Relaxed point defects in Sc7Ir8Na15O30 (C2/m)

Each is one defect in a periodic cell, named by the atoms that it adds and removes. Nearby atoms may have rearranged, and its site needn't be the most stable one. Unless it was free, the lattice is the bulk crystal's, which may come from another functional.

Na in place of one O atom (Ir16Na31O59Sc14, charge +1), loosely relaxed in r2SCAN:
120
Lattice="0 9.3761 0 8.2007 4.6881 0.1001 4.0912 0 -17.3973" pbc="T T T"
O 5.502 4.686 -17.157
O 5.47 1.56 -17.035
O 5.47 7.812 -17.034
Na 7.204 3.097 -16.514
Na 7.203 6.274 -16.514
Na 7.141 9.374 -16.519
O 8.922 4.686 -15.925
O 8.811 7.808 -15.863
O 8.811 10.938 -15.862
Ir 10.266 6.282 -15.618
Sc 10.186 9.373 -15.632
Ir 10.265 12.465 -15.618
O 11.604 4.685 -15.263
O 11.644 7.87 -15.243
O 11.644 10.878 -15.241
Na 5.188 1.595 -14.787
Na 5.16 4.686 -14.779
Na 5.189 7.778 -14.788
O 6.852 3.119 -14.153
O 6.849 6.251 -14.156
O 6.764 9.374 -14.202
Sc 8.212 4.686 -13.91
Ir 8.249 7.99 -13.851
Ir 8.247 10.758 -13.851
O 9.598 6.331 -13.614
O 9.598 12.418 -13.613
Na 3.243 2.716 -13.153
Na 3.246 6.659 -13.153
Na 3.068 9.375 -13.039
O 4.749 4.691 -12.512
Na 10.523 9.377 -12.544
O 4.781 1.523 -12.367
O 4.781 7.854 -12.365
Ir 6.16 3.116 -12.159
Ir 6.162 6.262 -12.159
Sc 6.184 9.376 -12.141
O 7.512 4.688 -11.878
O 7.56 7.8 -11.843
O 7.558 10.955 -11.842
Na 9.199 6.281 -11.283
Na 9.199 12.471 -11.283
Na 8.923 9.376 -10.953
O 2.644 3.206 -10.823
O 2.643 6.169 -10.826
O 2.682 9.376 -10.747
Ir 4.028 1.58 -10.398
Sc 4.164 4.689 -10.448
Ir 4.027 7.795 -10.398
O 5.496 3.078 -10.158
O 5.498 6.299 -10.158
O 5.371 9.375 -10.096
Na 7.188 4.688 -9.543
Na 7.092 7.757 -9.454
Na 7.091 10.997 -9.456
O 8.841 6.259 -8.99
O 8.841 12.493 -8.989
O 8.791 9.376 -8.809
Sc 10.215 4.688 -8.603
Sc 10.233 7.796 -8.598
Sc 10.233 10.957 -8.6
O 3.464 4.689 -8.471
O 3.417 1.565 -8.363
O 3.417 7.811 -8.361
Na 5.135 3.088 -7.798
Na 5.135 6.287 -7.797
Na 5.08 9.375 -7.76
O 6.875 4.688 -7.218
O 6.781 7.772 -7.167
O 6.78 10.979 -7.167
Ir 8.244 6.27 -6.933
Ir 8.243 12.481 -6.933
Sc 8.144 9.377 -6.803
O 9.59 4.687 -6.575
O 9.624 7.851 -6.572
O 9.625 10.9 -6.573
Na 3.079 4.688 -6.062
Na 3.061 1.601 -6.033
Na 3.062 7.774 -6.034
O 4.733 3.11 -5.459
O 4.733 6.263 -5.46
O 4.751 9.375 -5.446
Sc 6.143 4.687 -5.191
Ir 6.14 7.806 -5.168
Ir 6.14 10.944 -5.167
O 7.569 6.268 -4.945
O 7.569 12.483 -4.943
O 7.49 9.375 -4.803
Na 9.211 4.687 -4.259
Na 9.208 7.781 -4.26
Na 9.207 10.969 -4.26
O 2.722 4.687 -3.808
O 2.648 1.581 -3.677
O 2.648 7.792 -3.676
Ir 4.077 3.12 -3.45
Ir 4.076 6.254 -3.45
Sc 4.078 9.374 -3.432
O 5.465 4.687 -3.174
O 5.483 7.796 -3.159
O 5.483 10.954 -3.159
Na 7.154 6.283 -2.588
Na 7.137 9.373 -2.557
Na 7.155 12.467 -2.588
O 0.597 6.205 -2.05
O 0.597 3.167 -2.049
O 0.625 9.375 -2.042
Sc 2.081 4.685 -1.802
Ir 1.974 1.58 -1.689
Ir 1.973 7.792 -1.689
O 3.436 3.082 -1.444
O 3.434 6.291 -1.445
O 3.336 9.374 -1.411
Na 5.133 4.687 -0.853
Na 5.083 7.771 -0.833
Na 5.084 10.978 -0.832
O 6.794 6.251 -0.257
O 6.794 12.496 -0.256
O 6.749 9.373 -0.172
Sc 0.01 3.106 -0.026
Sc 0.009 6.265 -0.027
Sc 8.181 4.685 0.086

Na in place of one O atom (Ir16Na31O59Sc14, charge +3), loosely relaxed in r2SCAN:
120
Lattice="0 9.3761 0 8.2007 4.6881 0.1001 4.0912 0 -17.3973" pbc="T T T"
O 5.422 1.607 -17.046
O 5.424 7.76 -17.047
Na 7.312 2.597 -16.595
Na 7.318 6.776 -16.597
Na 7.134 9.373 -16.445
Na 6.715 4.69 -16.077
O 8.945 4.688 -15.902
O 8.941 7.835 -15.888
O 8.939 10.915 -15.892
Ir 10.315 6.265 -15.64
Ir 10.315 12.485 -15.642
Sc 10.234 9.376 -15.454
O 11.639 4.686 -15.292
O 11.718 7.854 -15.266
O 11.718 10.898 -15.267
Na 5.106 1.589 -14.692
Na 5.106 7.782 -14.693
Na 4.916 4.685 -14.464
O 6.808 3.161 -14.273
O 6.803 6.206 -14.276
O 6.829 9.373 -14.149
Ir 8.21 7.807 -13.89
Ir 8.209 10.939 -13.892
Sc 8.22 4.689 -13.75
O 9.651 6.274 -13.673
O 9.649 12.475 -13.675
O 9.53 9.372 -13.478
Na 3.078 9.373 -13.036
Na 11.24 7.752 -12.882
Na 11.239 10.998 -12.883
O 4.716 1.589 -12.406
O 4.774 4.686 -12.389
O 4.718 7.783 -12.405
Ir 6.141 3.117 -12.161
Ir 6.14 6.254 -12.16
Sc 6.1 9.376 -12.093
O 7.54 7.791 -11.921
O 7.543 10.958 -11.923
O 7.525 4.685 -11.817
Na 9.209 6.301 -11.225
Na 9.174 9.372 -11.214
Na 9.209 12.449 -11.226
O 2.654 3.161 -10.728
O 2.654 6.211 -10.73
O 2.69 9.374 -10.737
Ir 4.038 1.579 -10.393
Sc 4.089 4.685 -10.418
Ir 4.038 7.792 -10.394
O 5.512 3.076 -10.194
O 5.512 6.296 -10.194
O 5.413 9.374 -10.102
Na 7.178 4.687 -9.529
Na 7.125 7.781 -9.486
Na 7.125 10.968 -9.484
O 8.832 6.251 -8.957
O 8.831 12.497 -8.956
O 8.798 9.373 -8.853
Sc 10.232 4.686 -8.605
Sc 10.218 7.794 -8.592
Sc 10.219 10.953 -8.596
O 3.427 1.561 -8.364
O 3.466 4.687 -8.436
O 3.426 7.811 -8.363
Na 5.136 3.07 -7.824
Na 5.136 6.301 -7.822
Na 5.088 9.373 -7.781
O 6.852 4.686 -7.238
O 6.767 7.773 -7.139
O 6.767 10.974 -7.14
Ir 8.229 6.265 -6.926
Ir 8.228 12.482 -6.926
Sc 8.145 9.374 -6.839
O 9.577 4.685 -6.578
O 9.606 7.844 -6.563
O 9.605 10.904 -6.566
Na 3.06 1.594 -6.063
Na 3.097 4.687 -6.146
Na 3.06 7.775 -6.063
O 4.746 9.374 -5.459
O 4.724 3.1 -5.408
O 4.724 6.268 -5.408
Sc 6.183 4.685 -5.25
Ir 6.13 7.806 -5.155
Ir 6.131 10.94 -5.154
O 7.556 6.269 -4.917
O 7.557 12.478 -4.917
O 7.491 9.373 -4.817
Na 9.222 4.687 -4.287
Na 9.194 7.745 -4.319
Na 9.194 10.998 -4.319
O 2.759 4.687 -3.941
O 2.647 1.58 -3.66
O 2.645 7.791 -3.662
Ir 4.073 3.12 -3.452
Sc 4.088 9.371 -3.479
Ir 4.07 6.252 -3.449
O 5.445 4.686 -3.203
O 5.466 7.78 -3.125
O 5.464 10.966 -3.128
Na 7.148 6.25 -2.643
Na 7.152 9.373 -2.578
Na 7.148 12.495 -2.645
Sc 2.151 4.683 -2.071
O 0.636 9.373 -2.063
O 0.65 3.229 -1.94
O 0.651 6.141 -1.942
Ir 1.964 1.575 -1.693
Ir 1.965 7.792 -1.695
O 3.395 3.102 -1.377
O 3.396 6.267 -1.377
O 3.31 9.374 -1.411
Na 5.102 4.684 -0.895
Na 5.081 7.823 -0.886
Na 5.08 10.926 -0.886
O 6.73 6.19 -0.325
O 6.731 12.553 -0.325
O 6.827 9.373 -0.162
Sc 7.981 7.661 0.048
Sc 0.006 9.372 -0.028
Sc 7.984 11.084 0.046

Na in place of one O atom (Ir16Na31O59Sc14, charge -1), loosely relaxed in r2SCAN:
120
Lattice="0 9.3761 0 8.2007 4.6881 0.1001 4.0912 0 -17.3973" pbc="T T T"
Sc 12.25 7.801 -17.292
Sc 12.252 10.949 -17.293
O 5.498 4.687 -17.152
O 5.456 1.563 -17.05
O 5.457 7.809 -17.048
Na 7.17 3.09 -16.483
Na 7.173 6.278 -16.478
Na 7.107 9.373 -16.455
O 8.9 4.684 -15.889
O 8.812 7.769 -15.902
O 8.81 10.979 -15.905
Ir 10.269 12.484 -15.65
Ir 10.269 6.262 -15.648
Sc 10.15 9.376 -15.514
O 11.616 4.685 -15.296
O 11.645 7.861 -15.283
O 11.648 10.886 -15.283
Na 5.138 4.686 -14.773
Na 5.077 1.595 -14.669
Na 5.083 7.772 -14.663
O 6.781 3.091 -14.15
O 6.788 6.269 -14.147
O 6.771 9.375 -14.144
Ir 8.167 7.827 -13.882
Ir 8.17 10.918 -13.882
Sc 8.083 4.68 -13.808
O 9.592 6.288 -13.683
O 9.596 12.459 -13.681
O 9.557 9.373 -13.506
Na 3.167 3.134 -13.099
Na 3.17 6.25 -13.097
Na 11.125 4.695 -13.035
O 4.857 4.688 -12.542
O 4.448 1.432 -12.421
O 4.441 7.962 -12.423
Ir 6.354 3.191 -12.079
Ir 6.353 6.181 -12.075
Sc 5.928 9.373 -12.141
O 7.547 7.892 -11.878
O 7.545 10.858 -11.882
Na 9.394 6.672 -11.488
Na 9.387 12.079 -11.485
Na 9.182 9.377 -11.255
O 2.727 3.239 -10.754
O 2.728 6.145 -10.755
Na 8.453 4.692 -10.715
O 2.587 9.383 -10.75
Sc 4.282 4.691 -10.591
Ir 4.023 1.588 -10.406
Ir 4.019 7.799 -10.408
O 5.534 3.037 -10.102
O 5.526 6.35 -10.102
O 5.354 9.38 -10.078
Na 7.18 7.799 -9.551
Na 7.18 10.957 -9.551
Na 6.882 4.691 -9.225
O 8.887 6.222 -8.979
O 8.888 12.534 -8.979
O 8.861 9.379 -8.866
Sc 2.128 3.129 -8.731
Sc 2.129 6.252 -8.733
Sc 2.16 9.378 -8.679
O 3.522 4.692 -8.425
O 3.488 1.581 -8.295
O 3.488 7.801 -8.294
Na 5.141 3.054 -7.76
Na 5.141 6.328 -7.76
Na 5.152 9.379 -7.759
O 6.819 7.782 -7.157
O 6.82 10.975 -7.158
O 6.891 4.691 -7.103
Ir 8.277 6.274 -6.913
Sc 8.21 9.379 -6.861
Ir 8.277 12.484 -6.914
O 9.618 4.691 -6.561
O 9.654 7.857 -6.576
O 9.654 10.9 -6.578
Na 3.105 4.691 -6.062
Na 3.08 1.605 -6.02
Na 3.08 7.774 -6.02
O 4.752 3.112 -5.436
O 4.751 6.266 -5.437
O 4.771 9.378 -5.432
Ir 6.162 7.814 -5.16
Ir 6.162 10.941 -5.16
Sc 6.142 4.69 -5.129
O 7.59 6.277 -4.919
O 7.589 12.479 -4.919
O 7.518 9.377 -4.833
Na 1.026 3.107 -4.359
Na 1.025 6.272 -4.36
Na 9.222 4.689 -4.257
O 2.742 4.69 -3.782
O 2.666 1.587 -3.688
O 2.666 7.79 -3.687
Ir 4.09 3.123 -3.429
Ir 4.091 6.256 -3.428
Sc 4.076 9.377 -3.408
O 5.493 10.95 -3.15
O 5.477 4.689 -3.121
O 5.493 7.806 -3.149
Na 7.172 6.296 -2.565
Na 7.148 9.376 -2.554
Na 7.172 12.458 -2.566
O 0.61 3.169 -2.054
O 0.61 6.206 -2.055
O 0.643 9.376 -2.048
Sc 2.06 4.687 -1.76
Ir 1.98 1.583 -1.687
Ir 1.98 7.792 -1.686
O 3.44 3.088 -1.435
O 3.439 6.287 -1.434
O 3.348 9.375 -1.395
Na 5.123 4.687 -0.814
Na 5.076 7.782 -0.793
Na 5.076 10.969 -0.794
O 6.79 6.246 -0.308
O 6.791 12.502 -0.307
O 6.751 9.375 -0.179
Sc 8.171 4.686 0.099

Na in place of one O atom (Ir16Na31O59Sc14, charge -3), loosely relaxed in r2SCAN:
120
Lattice="0 9.3761 0 8.2007 4.6881 0.1001 4.0912 0 -17.3973" pbc="T T T"
O 5.448 1.516 -17.069
O 5.484 7.829 -17.068
Na 7.329 2.755 -16.655
Na 7.386 6.711 -16.732
Na 7.119 9.403 -16.466
O 8.914 4.608 -15.874
Na 6.583 4.822 -15.873
O 8.947 7.822 -15.843
O 8.86 10.918 -15.822
Ir 10.303 6.222 -15.613
Ir 10.389 12.373 -15.611
Sc 10.268 9.466 -15.532
O 11.667 7.812 -15.265
O 11.806 10.843 -15.253
O 11.648 4.641 -15.241
Na 5.098 1.555 -14.756
Na 5.116 7.761 -14.74
Na 4.857 4.589 -14.45
O 6.752 3.142 -14.186
O 6.823 9.372 -14.169
O 6.817 6.248 -14.147
Ir 8.212 7.811 -13.863
Sc 8.317 4.557 -13.775
Ir 8.179 10.968 -13.806
O 9.626 6.256 -13.619
O 9.549 9.402 -13.502
O 9.464 12.5 -13.123
Na 11.189 7.751 -12.901
Na 11.169 11.058 -12.892
Na 11.219 14.016 -12.904
O 4.687 1.591 -12.439
O 4.716 4.727 -12.37
O 4.657 7.83 -12.397
Ir 6.091 3.146 -12.133
Ir 6.092 6.295 -12.135
Sc 6.068 9.383 -12.122
O 7.519 7.818 -11.875
O 7.433 4.744 -11.825
O 7.457 10.965 -11.833
Na 9.173 6.267 -11.213
Na 9.133 9.417 -11.227
Na 9.136 12.488 -11.07
O 2.59 3.177 -10.733
O 2.594 6.213 -10.697
O 2.644 9.398 -10.65
Ir 3.986 1.599 -10.409
Sc 4.014 4.708 -10.392
Ir 3.967 7.801 -10.383
O 5.449 3.118 -10.162
O 5.439 6.297 -10.143
O 5.348 9.377 -10.124
Na 7.118 4.704 -9.54
Na 7.066 7.8 -9.481
Na 7.011 10.957 -9.423
O 8.759 6.272 -8.963
O 8.75 12.505 -9.025
O 8.719 9.37 -8.895
Sc 10.147 7.808 -8.56
Sc 10.084 10.977 -8.544
O 3.361 1.58 -8.428
O 3.42 4.67 -8.417
Sc 10.066 4.678 -8.375
O 3.329 7.772 -8.366
Na 5.157 3.024 -7.842
Na 5.07 6.264 -7.821
Na 4.863 9.211 -7.84
O 6.941 4.648 -7.271
O 6.747 7.675 -7.175
O 6.315 10.579 -7.249
Ir 8.294 12.374 -7.018
Ir 8.29 6.278 -6.908
Sc 7.987 9.494 -6.875
O 9.565 7.911 -6.568
O 1.738 0.415 -6.502
O 9.622 10.815 -6.52
Na 3.276 1.739 -6.059
Na 3.087 4.688 -6.118
Na 2.975 7.821 -6.037
O 4.818 3.15 -5.482
O 4.747 6.228 -5.502
O 4.736 9.275 -5.431
Sc 6.263 4.7 -5.313
Ir 6.154 7.753 -5.177
Ir 6.116 10.881 -5.22
O 7.588 12.405 -5.046
O 7.642 6.261 -4.896
O 7.469 9.333 -4.816
Na 1.055 3.087 -4.419
Na 1.056 6.248 -4.408
Na 1.107 9.408 -4.42
O 2.785 4.669 -3.883
O 2.729 1.606 -3.67
O 2.695 7.804 -3.691
Ir 4.162 3.133 -3.478
Ir 4.118 6.251 -3.493
Sc 4.128 9.402 -3.444
O 5.521 4.71 -3.267
O 5.559 10.964 -3.158
O 5.519 7.79 -3.148
Na 7.312 12.445 -2.895
Na 7.204 6.231 -2.601
Na 7.209 9.387 -2.56
O 0.736 6.172 -2.105
O 0.75 9.43 -2.05
O 0.651 3.171 -2.047
Sc 2.16 4.673 -1.877
Ir 2.051 1.604 -1.693
Ir 2.035 7.809 -1.714
O 3.541 3.109 -1.463
O 3.51 6.29 -1.482
O 3.415 9.395 -1.385
Na 5.2 4.614 -0.893
Na 5.176 7.841 -0.878
Na 5.235 11.044 -0.881
O 7.001 12.54 -0.878
O 6.754 6.238 -0.293
O 6.81 9.367 -0.186
Sc 8.076 11.079 0.007
Sc 8.175 7.731 0.077
Sc 8.043 13.958 0.076

Na in place of one O atom (Ir16Na31O59Sc14, charge +2, atomic moments summing to 0.4 μB), loosely relaxed in r2SCAN:
120
Lattice="0 9.3761 0 8.2007 4.6881 0.1001 4.0912 0 -17.3973" pbc="T T T"
O 5.434 1.567 -17.043
O 5.433 7.8 -17.043
Na 7.305 2.635 -16.636
Na 7.308 6.737 -16.637
Na 7.13 9.372 -16.45
Na 6.686 4.688 -16.015
O 8.93 4.69 -15.907
O 8.917 7.829 -15.883
O 8.917 10.92 -15.885
Ir 10.311 6.267 -15.64
Ir 10.309 12.484 -15.641
Sc 10.239 9.375 -15.49
O 11.63 4.686 -15.285
O 11.705 7.847 -15.261
O 11.702 10.905 -15.262
Na 5.109 1.592 -14.711
Na 5.109 7.779 -14.711
Na 4.9 4.687 -14.48
O 6.806 3.154 -14.241
O 6.802 6.216 -14.243
O 6.824 9.374 -14.146
Ir 8.207 7.809 -13.884
Ir 8.207 10.939 -13.885
Sc 8.232 4.69 -13.763
O 9.647 6.274 -13.661
O 9.644 12.477 -13.662
O 9.537 9.373 -13.494
Na 3.08 9.375 -13.045
Na 11.239 7.754 -12.891
Na 11.238 10.996 -12.892
O 4.716 1.588 -12.401
O 4.77 4.687 -12.39
O 4.717 7.785 -12.399
Ir 6.14 3.118 -12.152
Ir 6.139 6.255 -12.151
Sc 6.108 9.376 -12.101
O 7.541 7.793 -11.904
O 7.542 10.957 -11.905
O 7.528 4.686 -11.819
Na 9.209 6.3 -11.233
Na 9.177 9.373 -11.224
Na 9.209 12.45 -11.234
O 2.65 3.162 -10.728
O 2.65 6.21 -10.729
O 2.687 9.375 -10.74
Ir 4.035 1.581 -10.392
Sc 4.09 4.685 -10.418
Ir 4.034 7.791 -10.392
O 5.504 3.078 -10.177
O 5.504 6.295 -10.177
O 5.407 9.374 -10.102
Na 7.176 4.687 -9.53
Na 7.124 7.781 -9.488
Na 7.124 10.969 -9.488
O 8.832 6.25 -8.966
O 8.832 12.499 -8.965
O 8.797 9.374 -8.854
Sc 10.229 4.686 -8.606
Sc 10.214 7.795 -8.588
Sc 10.214 10.953 -8.591
O 3.422 1.561 -8.358
O 3.458 4.687 -8.43
O 3.422 7.812 -8.357
Na 5.132 3.074 -7.817
Na 5.133 6.298 -7.816
Na 5.085 9.373 -7.776
O 6.858 4.686 -7.234
O 6.769 7.772 -7.154
O 6.768 10.975 -7.155
Ir 8.23 6.268 -6.929
Ir 8.23 12.48 -6.929
Sc 8.139 9.375 -6.831
O 9.577 4.685 -6.579
O 9.604 7.847 -6.56
O 9.604 10.9 -6.562
Na 3.057 1.597 -6.051
Na 3.087 4.686 -6.118
Na 3.057 7.772 -6.052
O 4.742 9.373 -5.456
O 4.725 3.104 -5.437
O 4.725 6.264 -5.436
Sc 6.165 4.684 -5.236
Ir 6.13 7.805 -5.164
Ir 6.129 10.94 -5.163
O 7.557 6.268 -4.928
O 7.557 12.477 -4.927
O 7.485 9.373 -4.819
Na 9.215 4.685 -4.283
Na 9.192 7.761 -4.295
Na 9.192 10.983 -4.295
O 2.736 4.685 -3.902
O 2.645 1.58 -3.672
O 2.644 7.789 -3.671
Ir 4.074 3.118 -3.458
Ir 4.073 6.252 -3.456
Sc 4.077 9.371 -3.463
O 5.452 4.685 -3.202
O 5.47 7.787 -3.144
O 5.469 10.959 -3.145
Na 7.153 6.266 -2.629
Na 7.157 9.372 -2.577
Na 7.152 12.48 -2.63
O 0.632 9.373 -2.06
O 0.626 3.198 -2.008
Sc 2.127 4.682 -1.982
O 0.626 6.171 -2.011
Ir 1.967 1.576 -1.696
Ir 1.967 7.792 -1.696
O 3.422 3.091 -1.42
O 3.421 6.276 -1.417
O 3.327 9.372 -1.405
Na 5.123 4.684 -0.884
Na 5.107 7.819 -0.883
Na 5.105 10.926 -0.883
O 6.762 6.228 -0.315
O 6.764 12.516 -0.316
O 6.808 9.372 -0.165
Sc 8.186 4.683 0.074
Sc 8.076 7.723 0.057
Sc 8.076 11.02 0.055

Na in place of one O atom (Ir16Na31O59Sc14, charge -2, atomic moments summing to 1 μB), loosely relaxed in r2SCAN:
120
Lattice="0 9.3761 0 8.2007 4.6881 0.1001 4.0912 0 -17.3973" pbc="T T T"
O 5.44 1.515 -17.088
O 5.474 7.83 -17.086
Na 7.321 2.744 -16.682
Na 7.366 6.708 -16.737
Na 7.111 9.401 -16.469
O 8.911 4.611 -15.872
Na 6.607 4.803 -15.866
O 8.933 7.818 -15.838
O 8.848 10.925 -15.808
Ir 10.298 6.224 -15.614
Ir 10.379 12.38 -15.606
Sc 10.255 9.466 -15.528
O 11.663 7.815 -15.262
O 11.791 10.847 -15.251
O 11.645 4.645 -15.241
Na 5.097 1.558 -14.756
Na 5.112 7.757 -14.745
Na 4.861 4.607 -14.466
O 6.75 3.138 -14.163
O 6.815 9.371 -14.173
O 6.816 6.243 -14.135
Ir 8.21 7.809 -13.86
Sc 8.329 4.55 -13.776
Ir 8.178 10.965 -13.796
O 9.626 6.258 -13.618
O 9.548 9.398 -13.499
O 9.464 12.489 -13.108
Na 11.199 7.751 -12.913
Na 11.176 11.058 -12.899
Na 11.229 14.006 -12.917
O 4.69 1.59 -12.396
O 4.727 4.724 -12.381
O 4.665 7.827 -12.374
Ir 6.099 3.145 -12.119
Ir 6.101 6.291 -12.128
Sc 6.096 9.375 -12.141
O 7.528 7.815 -11.861
O 7.442 4.741 -11.822
O 7.465 10.962 -11.812
Na 9.184 6.274 -11.252
Na 9.157 9.412 -11.237
Na 9.131 12.479 -11.062
O 2.611 3.18 -10.73
O 2.617 6.21 -10.691
O 2.662 9.402 -10.667
Ir 4.004 1.601 -10.386
Sc 4.057 4.702 -10.413
Ir 3.987 7.805 -10.37
O 5.468 3.113 -10.133
O 5.454 6.303 -10.128
O 5.361 9.382 -10.117
Na 7.135 4.71 -9.537
Na 7.091 7.804 -9.505
Na 7.057 10.955 -9.474
O 8.792 6.273 -8.978
O 8.796 12.502 -8.989
O 8.763 9.381 -8.87
Sc 10.183 7.808 -8.58
Sc 10.164 10.963 -8.563
Sc 10.132 4.694 -8.476
O 3.383 1.575 -8.375
O 3.436 4.683 -8.418
O 3.369 7.806 -8.334
Na 5.14 3.057 -7.827
Na 5.102 6.287 -7.82
Na 4.98 9.301 -7.81
O 6.913 4.694 -7.256
O 6.537 10.747 -7.253
O 6.766 7.724 -7.187
Ir 8.267 12.444 -6.97
Ir 8.27 6.286 -6.924
Sc 8.061 9.428 -6.847
O 1.583 0.218 -6.562
O 9.597 7.882 -6.559
O 9.619 10.842 -6.539
Na 3.088 4.68 -6.111
Na 3.149 1.662 -6.043
Na 3.03 7.794 -6.037
O 4.778 3.115 -5.508
O 4.74 6.243 -5.511
O 4.75 9.318 -5.451
Sc 6.199 4.694 -5.279
Ir 6.149 7.773 -5.184
Ir 6.125 10.895 -5.216
O 7.565 12.434 -5.013
O 7.608 6.259 -4.924
O 7.48 9.343 -4.81
Na 1.063 0.023 -4.384
Na 1.048 6.253 -4.402
Na 9.228 7.773 -4.284
O 2.763 4.669 -3.882
O 2.7 1.591 -3.704
O 2.674 7.798 -3.718
Ir 4.129 3.121 -3.494
Ir 4.098 6.249 -3.499
Sc 4.087 9.381 -3.432
O 5.491 4.7 -3.259
O 5.503 7.786 -3.171
O 5.519 10.943 -3.192
Na 7.282 12.427 -2.876
Na 7.179 6.228 -2.594
Na 7.188 9.381 -2.553
O 0.717 6.172 -2.106
O 0.727 9.424 -2.053
O 0.631 3.164 -2.047
Sc 2.134 4.67 -1.87
Ir 2.032 1.598 -1.708
Ir 2.017 7.806 -1.726
O 3.523 3.103 -1.484
O 3.49 6.286 -1.494
O 3.405 9.392 -1.392
Na 5.185 4.609 -0.888
Na 5.16 7.832 -0.877
Na 5.222 11.038 -0.888
O 6.979 12.533 -0.868
O 6.738 6.238 -0.294
O 6.794 9.365 -0.184
Sc 8.059 11.078 0.016
Sc 8.155 7.73 0.085
Sc 8.025 13.957 0.077

Na in place of one Sc atom (Ir16Na31O60Sc13, charge -2), loosely relaxed in r2SCAN:
120
Lattice="0 9.3761 0 8.2007 4.6881 0.1001 4.0912 0 -17.3973" pbc="T T T"
Sc 12.255 4.688 -17.253
Sc 12.273 7.801 -17.274
Sc 12.274 10.95 -17.276
O 5.52 4.688 -17.154
O 5.47 1.56 -17.045
O 5.47 7.815 -17.045
Na 7.192 3.091 -16.47
Na 7.192 6.284 -16.471
Na 7.144 9.375 -16.484
O 8.956 4.688 -15.915
O 8.863 7.768 -15.928
O 8.86 10.983 -15.927
Ir 10.317 6.266 -15.631
Ir 10.315 12.485 -15.63
Sc 10.167 9.378 -15.505
O 11.681 7.86 -15.262
O 11.681 10.891 -15.263
O 11.661 4.686 -15.229
Na 5.135 4.685 -14.731
Na 5.173 1.555 -14.62
Na 5.169 7.816 -14.618
O 6.799 3.121 -14.16
O 6.794 6.251 -14.162
O 6.908 9.374 -14.238
Ir 8.207 7.798 -13.879
Ir 8.208 10.95 -13.876
Sc 8.209 4.692 -13.833
O 9.665 6.239 -13.653
O 9.66 12.511 -13.652
O 9.56 9.372 -13.514
Na 11.235 7.806 -12.954
Na 3.178 9.376 -12.987
Na 11.231 10.942 -12.952
O 4.722 4.685 -12.508
O 4.642 1.702 -12.323
O 4.639 7.67 -12.324
Ir 6.141 3.12 -12.137
Ir 6.135 6.252 -12.139
Na 6.127 9.372 -12.11
O 7.601 4.688 -11.855
O 7.615 7.674 -11.903
O 7.616 11.073 -11.902
Na 9.26 6.267 -11.276
Na 9.095 9.375 -11.292
Na 9.259 12.485 -11.279
O 2.636 6.176 -10.753
O 2.635 3.197 -10.75
O 2.683 9.376 -10.725
Sc 4.137 4.684 -10.535
Ir 4.029 1.591 -10.36
Ir 4.027 7.782 -10.36
O 5.497 3.093 -10.123
O 5.496 6.281 -10.124
O 5.306 9.375 -9.985
Na 7.206 4.688 -9.566
Na 7.109 7.825 -9.611
Na 7.11 10.926 -9.609
O 8.857 6.25 -8.938
O 8.811 9.375 -8.852
O 8.857 12.5 -8.937
Sc 2.075 3.11 -8.741
Sc 2.076 6.265 -8.744
Sc 2.09 9.375 -8.707
O 3.473 4.688 -8.434
O 3.432 1.559 -8.269
O 3.433 7.816 -8.269
Na 5.156 3.087 -7.833
Na 5.157 6.287 -7.832
Na 5.102 9.376 -7.736
O 6.876 4.688 -7.22
O 6.789 7.775 -7.15
O 6.788 10.976 -7.151
Ir 8.25 6.273 -6.916
Sc 8.177 9.377 -6.867
Ir 8.25 12.479 -6.916
O 9.586 4.687 -6.559
O 9.62 7.856 -6.555
O 9.62 10.896 -6.556
Na 3.095 4.688 -6.082
Na 3.063 1.608 -6.033
Na 3.064 7.768 -6.033
O 4.749 3.117 -5.445
O 4.75 6.257 -5.446
O 4.76 9.376 -5.429
Sc 6.181 4.686 -5.214
Ir 6.149 7.81 -5.157
Ir 6.149 10.941 -5.156
O 7.576 6.272 -4.9
O 7.576 12.48 -4.898
O 7.5 9.375 -4.819
Na 9.218 7.795 -4.261
Na 9.218 10.956 -4.261
Na 9.22 4.688 -4.245
O 2.737 4.688 -3.797
O 2.661 1.581 -3.686
O 2.661 7.794 -3.685
Ir 4.089 3.123 -3.441
Ir 4.089 6.252 -3.441
Sc 4.078 9.375 -3.413
O 5.474 4.687 -3.175
O 5.491 7.801 -3.139
O 5.491 10.951 -3.14
Na 7.171 6.284 -2.568
Na 7.171 12.467 -2.567
Na 7.152 9.374 -2.541
O 0.617 6.207 -2.051
O 0.617 3.167 -2.05
O 0.647 9.376 -2.02
Sc 2.071 4.686 -1.766
Ir 1.986 1.582 -1.68
Ir 1.986 7.791 -1.681
O 3.45 3.09 -1.438
O 3.448 6.285 -1.439
O 3.357 9.375 -1.398
Na 5.134 4.687 -0.836
Na 5.094 7.782 -0.801
Na 5.095 10.969 -0.8
O 6.802 6.253 -0.305
O 6.803 12.498 -0.303
O 6.782 9.375 -0.176
